Relaxed structures from a DFT study of these cases:
- a Si dangling bond (backed by two Si and one O) with P in place of the Si near the interface of Al2O3 on Si(001)
- a Si dangling bond (backed by two Si and one O) near the interface of Al2O3 on Si(001)

They can include metastable forms and reference structures, such as a clean host or a free molecule. Learned potentials proposed many of the starting structures, and made any amorphous part.

A periodic cell (Al54H3O93PSi103, charge -1, net moment 1 μB), relaxed in HSE06:
254
Lattice="10.8885 0 0 0 10.8885 0 0.0498 0.3116 31.9149" pbc="T T T"
O 4.049 7.046 0.168
Si 0.205 5.468 0.34
Si 8.425 2.59 0.534
Si 5.105 5.852 0.545
Si 6.04 10.419 0.503
Si 10.778 0.468 0.681
P 3.16 2.511 0.732
Si 3.064 8.241 0.71
Si 7.766 8.75 0.655
Si 6.914 1.339 1.826
Si 9.68 4.186 1.787
Si 6.829 6.936 1.838
Si 1.38 6.976 1.784
Si 4.066 4.195 1.922
Si 9.543 9.707 1.879
Si 1.541 1.575 1.986
Si 4.343 9.664 1.993
Si 8.281 5.565 3.118
Si 5.566 2.823 3.15
Si 2.697 5.596 3.23
Si 0.067 8.319 3.178
Si 2.881 0.118 3.26
Si 8.244 0.133 3.332
Si 0.068 2.882 3.285
Si 5.573 8.243 3.357
Si 6.925 4.205 4.519
Si 9.592 6.946 4.546
Si 4.204 1.52 4.594
Si 9.625 1.498 4.642
Si 1.414 4.243 4.644
Si 4.127 6.898 4.608
Si 1.455 9.647 4.567
Si 6.915 9.629 4.685
Si 0.112 0.122 5.95
Si 5.537 5.542 5.911
Si 5.532 0.141 5.98
Si 2.813 2.865 5.951
Si 8.249 2.874 5.957
Si 0.054 5.611 5.965
Si 2.793 8.286 5.954
Si 8.279 8.273 5.994
Si 1.452 1.493 7.318
Si 6.897 1.508 7.334
Si 4.18 4.217 7.303
Si 9.598 4.235 7.327
Si 6.876 6.912 7.311
Si 1.436 6.951 7.334
Si 4.15 9.655 7.317
Si 9.643 9.662 7.321
Si 2.793 0.122 8.684
Si 8.275 0.136 8.675
Si 0.074 2.855 8.673
Si 5.52 2.872 8.677
Si 2.822 5.579 8.664
Si 8.239 5.58 8.692
Si 0.094 8.32 8.694
Si 5.521 8.293 8.669
Si 4.159 1.497 10.013
Si 1.446 4.221 10.014
Si 9.601 6.974 10.029
Si 6.904 9.658 10.021
Si 9.608 1.5 10.072
Si 6.882 4.221 10.051
Si 4.172 6.933 10.053
Si 1.431 9.67 10.078
Si 5.558 0.168 11.347
Si 0.082 5.607 11.347
Si 2.784 2.837 11.369
Si 8.21 2.85 11.423
Si 5.569 5.604 11.427
Si 2.797 8.289 11.406
Si 8.247 8.312 11.42
Si 0.065 0.135 11.459
Si 4.196 4.169 12.681
Si 9.574 4.287 12.686
Si 4.217 9.684 12.662
Si 1.437 1.516 12.796
Si 6.858 1.48 12.822
Si 1.414 6.927 12.764
Si 6.935 6.961 12.839
Si 9.551 9.679 12.833
Si 10.866 2.935 14.04
Si 2.852 5.512 13.993
Si 0.022 8.274 14.143
Si 5.559 8.417 14.092
Si 2.892 10.997 14.05
Si 5.481 2.86 14.161
Si 8.308 5.567 14.207
Si 8.175 0.143 14.258
Si 1.459 4.19 15.342
Si 4.185 6.96 15.25
Si 1.474 9.671 15.342
Si 9.519 1.652 15.506
Si 6.872 4.19 15.525
Si 4.118 1.485 15.56
Si 9.621 6.95 15.659
Si 6.785 9.694 15.707
Si 0.489 0.6 16.382
Si 2.162 2.292 16.565
Si 5.731 5.897 16.636
Si 2.703 8.132 16.597
Si 0.536 5.81 16.731
Si 7.998 8.111 17.006
Si 5.61 0.449 17.1
Si 7.984 2.719 17.051
O 1.59 7.02 17.107
O 6.88 6.919 17.253
O 6.983 1.388 17.507
H 0.168 0.305 17.806
H 4.969 5.334 17.766
O 3.604 8.701 17.792
O 2.15 2.371 18.223
O 0.446 5.055 18.174
O 8.543 8.765 18.364
O 8.333 3.337 18.474
O 5.194 0.404 18.729
Al 1.598 0.869 19.289
Al 0.996 3.646 19.269
O 1.48 10.049 19.284
Al 7.021 0.885 19.43
Al 3.73 8.257 19.456
O 8.775 0.597 19.608
O 5.424 7.594 19.633
O 0.323 2.05 19.697
O 2.427 4.668 19.667
O 5.322 4.73 19.835
Al 1.127 6.062 19.76
O 7.903 5.581 19.882
Al 8.642 9.604 19.928
O 2.231 7.483 19.985
Al 6.239 6.124 20.094
O 10.676 7.23 20.09
Al 7.695 3.752 20.17
O 6.591 2.317 20.308
O 6.911 10.137 20.281
Al 4.417 0.238 20.425
Al 0.846 8.795 20.361
O 2.871 1.079 20.515
O 0.132 4.728 20.517
Al 3.85 4.433 20.63
Al 9.823 1.563 20.652
Al 9.143 6.568 20.732
O 4.278 9.423 20.666
O 10.159 9.63 20.806
Al 6.011 8.723 20.96
O 8.089 8.074 21.08
O 9.087 3.095 21.19
O 4.111 3.025 21.663
O 6.122 6.596 21.823
O 5.268 0.734 21.895
Al 2.701 1.982 22.045
O 3.412 5.516 22.046
O 10.584 0.901 22.068
Al 5.85 2.513 22.088
O 6.945 4.051 22.063
O 1.354 9.203 22.122
O 1.481 3.264 22.248
Al 10.516 4.378 22.168
O 9.102 5.645 22.267
Al 10.599 10.005 22.531
O 6.201 9.14 22.717
Al 4.673 6.463 22.791
O 7.383 1.667 22.91
Al 8.193 8.415 22.885
Al 6.676 10.932 22.896
Al 8.338 3.124 22.992
Al 2.186 4.677 23.025
O 0.729 5.627 23.063
Al 7.228 5.559 23.131
O 9.983 8.286 23.188
O 8.346 10.194 23.221
O 2.062 0.98 23.321
O 3.973 7.957 23.251
Al 2.416 8.75 23.409
O 10.083 3.125 23.482
Al 0.323 1.69 23.624
O 5.346 2.765 23.986
O 5.489 5.551 24.013
Al 10.889 6.982 23.975
O 7.63 7.149 23.978
O 7.969 4.344 24.338
Al 4.96 9.203 24.251
O 10.676 10.818 24.265
O 2.984 4.064 24.438
O 5.769 10.831 24.488
O 1.457 7.85 24.595
O 3.215 9.825 24.596
Al 4.736 4.207 24.761
Al 9.059 10.487 24.84
Al 2.192 0.439 25.075
Al 5.123 1.436 25.081
O 1.019 1.987 25.374
O 10.235 6.148 25.372
O 3.48 1.547 25.578
Al 8.845 5.093 25.636
O 5.624 8.284 25.632
Al 7.33 7.7 25.667
O 8.498 9.057 25.687
Al 2.292 3.128 25.904
O 8.485 0.619 26.175
Al 1.929 8.388 26.257
O 1.471 10.192 26.438
O 4.486 4.417 26.525
O 1.781 4.906 26.494
O 7.684 6.125 26.466
O 5.867 2.041 26.585
O 3.387 7.396 26.837
O 9.845 4.28 26.886
Al 0.271 5.711 26.952
Al 7.343 1.404 27.22
Al 3.256 5.629 27.162
O 0.694 7.518 27.18
Al 8.189 9.785 27.348
Al 5.106 8.116 27.423
O 2.857 2.807 27.612
O 7.173 8.327 27.621
Al 4.699 2.883 27.691
Al 0.442 10.908 27.738
O 9.921 9.791 27.905
Al 9.69 3.037 28.075
O 7.981 2.663 28.225
Al 7.54 6.643 28.186
O 7.036 10.909 28.237
O 5.625 6.593 28.329
O 10.622 1.56 28.378
O 4.652 9.455 28.377
Al 10.578 8.194 28.474
O 9.294 7.045 28.626
O 0.454 5.427 28.78
O 4.458 1.394 28.871
Al 2.719 1.693 28.948
O 1.831 11.058 28.922
O 5.588 3.808 28.96
O 3.243 5.295 28.972
Al 5.428 10.773 29.136
O 7.927 5.237 29.26
Al 4.966 5.411 29.435
Al 7.254 3.661 29.544
Al 9.705 5.543 29.646
O 9.962 3.592 29.741
Al 1.726 4.655 29.748
O 0.597 8.695 29.799
O 1.686 2.811 29.932
Al 10.92 2.122 30.18
Al 1.487 10.005 30.33
O 5.749 10.856 30.854
O 5.54 5.531 31.041
O 0.496 0.476 31.051
O 7.576 3.175 31.156
O 9.98 6.214 31.231
H 8.235 8.699 31.188
O 1.458 5.078 31.417
O 2.664 9.567 31.466
O 9.841 1.987 31.891

A periodic cell (Al54H3O93PSi103, charge -2), relaxed in HSE06:
254
Lattice="10.8885 0 0 0 10.8885 0 0.0498 0.3116 31.9149" pbc="T T T"
O 4.052 7.042 0.167
Si 0.174 5.506 0.346
Si 8.423 2.589 0.548
Si 6.032 10.426 0.519
Si 5.094 5.833 0.561
Si 10.804 0.494 0.708
P 3.262 2.407 0.697
Si 3.071 8.232 0.72
Si 7.764 8.753 0.672
Si 6.903 1.345 1.835
Si 9.683 4.189 1.794
Si 6.829 6.926 1.844
Si 1.379 6.979 1.799
Si 1.624 1.589 1.939
Si 4.056 4.124 1.863
Si 9.555 9.713 1.881
Si 4.336 9.672 2.002
Si 5.562 2.85 3.139
Si 8.281 5.558 3.131
Si 0.104 2.86 3.245
Si 2.72 5.561 3.189
Si 0.074 8.325 3.193
Si 2.855 0.113 3.257
Si 8.251 0.136 3.329
Si 5.571 8.239 3.354
Si 6.943 4.179 4.534
Si 9.599 6.941 4.545
Si 4.208 1.516 4.566
Si 9.653 1.495 4.627
Si 1.424 4.234 4.622
Si 4.134 6.87 4.592
Si 1.476 9.63 4.59
Si 6.92 9.626 4.678
Si 0.123 0.113 5.949
Si 2.822 2.856 5.937
Si 5.551 5.528 5.905
Si 5.533 0.142 5.965
Si 8.282 2.864 5.958
Si 0.068 5.599 5.954
Si 2.805 8.253 5.955
Si 8.284 8.269 5.991
Si 1.463 1.488 7.312
Si 6.91 1.499 7.323
Si 4.186 4.207 7.295
Si 9.62 4.224 7.328
Si 1.448 6.93 7.336
Si 6.882 6.904 7.305
Si 4.16 9.644 7.304
Si 9.649 9.656 7.317
Si 2.804 0.112 8.674
Si 8.281 0.127 8.672
Si 0.09 2.847 8.677
Si 5.531 2.863 8.668
Si 2.832 5.562 8.668
Si 8.25 5.571 8.684
Si 0.103 8.31 8.686
Si 5.53 8.287 8.665
Si 4.169 1.486 10.006
Si 1.459 4.21 10.021
Si 6.89 4.214 10.044
Si 4.18 6.926 10.049
Si 9.609 6.966 10.024
Si 6.911 9.65 10.02
Si 9.616 1.493 10.068
Si 1.439 9.662 10.071
Si 5.566 0.16 11.345
Si 0.091 5.599 11.345
Si 2.796 2.824 11.369
Si 8.217 2.844 11.419
Si 5.578 5.597 11.422
Si 2.805 8.282 11.402
Si 8.255 8.303 11.417
Si 0.073 0.127 11.455
Si 4.205 4.163 12.679
Si 9.581 4.281 12.684
Si 4.223 9.678 12.66
Si 1.443 1.507 12.795
Si 6.865 1.475 12.819
Si 1.421 6.922 12.761
Si 6.942 6.954 12.837
Si 9.558 9.672 12.83
Si 10.872 2.928 14.038
Si 2.859 5.506 13.99
Si 0.028 8.268 14.141
Si 5.565 8.411 14.09
Si 2.898 10.989 14.05
Si 5.489 2.854 14.16
Si 8.315 5.561 14.206
Si 8.181 11.026 14.256
Si 1.463 4.186 15.341
Si 4.189 6.955 15.251
Si 1.478 9.665 15.342
Si 9.524 1.647 15.507
Si 6.878 4.186 15.525
Si 4.121 1.481 15.56
Si 9.625 6.947 15.657
Si 6.789 9.69 15.706
Si 0.495 0.596 16.382
Si 2.166 2.29 16.566
Si 5.737 5.893 16.634
Si 2.705 8.126 16.596
Si 0.539 5.806 16.728
Si 8.001 8.109 17.005
Si 5.61 0.445 17.099
Si 7.987 2.716 17.051
O 1.595 7.013 17.112
O 6.884 6.916 17.256
O 6.984 1.385 17.511
H 0.178 0.305 17.809
H 4.975 5.331 17.765
O 3.6 8.7 17.795
O 2.149 2.371 18.226
O 0.443 5.053 18.174
O 8.544 8.761 18.368
O 8.33 3.336 18.476
O 5.19 0.405 18.73
Al 1.595 0.869 19.29
Al 0.994 3.646 19.269
O 1.479 10.048 19.292
Al 7.016 0.885 19.431
Al 3.725 8.259 19.458
O 8.771 0.597 19.612
O 5.42 7.595 19.632
O 0.32 2.05 19.699
O 2.424 4.67 19.667
O 5.315 4.731 19.839
Al 1.123 6.062 19.758
O 7.897 5.583 19.884
Al 8.638 9.603 19.93
O 2.227 7.484 19.989
Al 6.233 6.126 20.095
O 10.672 7.23 20.093
Al 7.692 3.752 20.171
O 6.587 2.319 20.308
O 6.906 10.135 20.277
Al 4.413 0.239 20.426
Al 0.841 8.796 20.367
O 2.867 1.08 20.518
O 0.129 4.728 20.516
Al 3.844 4.435 20.635
Al 9.819 1.564 20.654
Al 9.137 6.571 20.737
O 4.274 9.424 20.668
O 10.153 9.63 20.808
Al 6.008 8.721 20.964
O 8.085 8.075 21.085
O 9.082 3.096 21.189
O 4.107 3.025 21.664
O 6.114 6.604 21.822
O 5.267 0.736 21.894
Al 2.696 1.983 22.05
O 3.408 5.519 22.048
O 10.578 0.903 22.07
Al 5.846 2.516 22.093
O 6.941 4.054 22.063
O 1.346 9.204 22.126
O 1.48 3.27 22.245
Al 10.516 4.381 22.17
O 9.098 5.643 22.267
Al 10.588 10.007 22.536
O 6.199 9.144 22.719
Al 4.667 6.468 22.794
O 7.38 1.67 22.908
Al 8.186 8.419 22.894
Al 6.673 10.935 22.9
Al 8.335 3.128 22.994
Al 2.183 4.68 23.03
O 0.726 5.632 23.064
Al 7.221 5.56 23.138
O 3.965 7.964 23.248
O 9.976 8.284 23.19
O 8.346 10.2 23.216
O 2.053 0.98 23.321
Al 2.407 8.755 23.415
O 10.08 3.127 23.478
Al 0.318 1.689 23.631
O 5.343 2.768 23.985
O 5.484 5.55 24.009
Al 10.884 6.983 23.985
O 7.621 7.149 23.979
O 7.965 4.345 24.339
Al 4.95 9.209 24.255
O 10.669 10.82 24.267
O 2.982 4.066 24.438
O 5.762 10.835 24.486
O 1.449 7.856 24.599
O 3.207 9.832 24.596
Al 4.732 4.209 24.767
Al 9.05 10.497 24.844
Al 2.182 0.442 25.088
Al 5.119 1.441 25.087
O 1.017 1.996 25.369
O 10.226 6.14 25.371
O 3.474 1.549 25.57
Al 8.837 5.087 25.646
O 5.608 8.281 25.627
Al 7.316 7.701 25.673
O 8.476 9.065 25.675
Al 2.291 3.132 25.913
O 8.462 0.635 26.16
Al 1.915 8.393 26.269
O 4.485 4.43 26.524
O 1.778 4.91 26.494
O 7.674 6.124 26.466
O 1.464 10.197 26.453
O 5.861 2.053 26.584
O 3.374 7.403 26.84
O 9.84 4.269 26.885
Al 0.263 5.706 26.96
Al 7.336 1.414 27.227
Al 3.252 5.634 27.172
O 0.672 7.517 27.167
Al 8.17 9.79 27.344
Al 5.094 8.122 27.427
O 2.87 2.812 27.61
O 7.159 8.328 27.607
Al 4.703 2.893 27.704
Al 0.442 10.901 27.783
O 9.899 9.796 27.88
Al 9.681 3.038 28.094
O 7.967 2.673 28.231
Al 7.526 6.646 28.19
O 7.027 10.913 28.232
O 5.611 6.599 28.328
O 10.596 1.553 28.398
O 4.648 9.472 28.366
Al 10.558 8.203 28.458
O 9.276 7.058 28.625
O 0.438 5.441 28.778
O 4.463 1.41 28.879
O 1.848 11.088 28.934
Al 2.722 1.729 28.978
O 5.584 3.826 28.962
O 3.234 5.307 28.974
Al 5.42 10.782 29.151
O 7.919 5.245 29.256
Al 4.955 5.423 29.452
Al 7.245 3.672 29.563
O 9.944 3.609 29.749
Al 9.693 5.556 29.659
O 0.605 8.761 29.735
Al 1.714 4.678 29.765
O 1.649 2.846 29.897
Al 10.907 2.14 30.21
Al 1.498 10.035 30.345
O 5.756 10.845 30.86
O 5.562 5.556 31.039
O 0.504 0.492 31.062
O 7.577 3.179 31.165
O 9.941 6.251 31.236
H 8.235 8.701 31.204
O 1.422 5.161 31.397
O 2.664 9.543 31.462
O 9.845 1.995 31.89
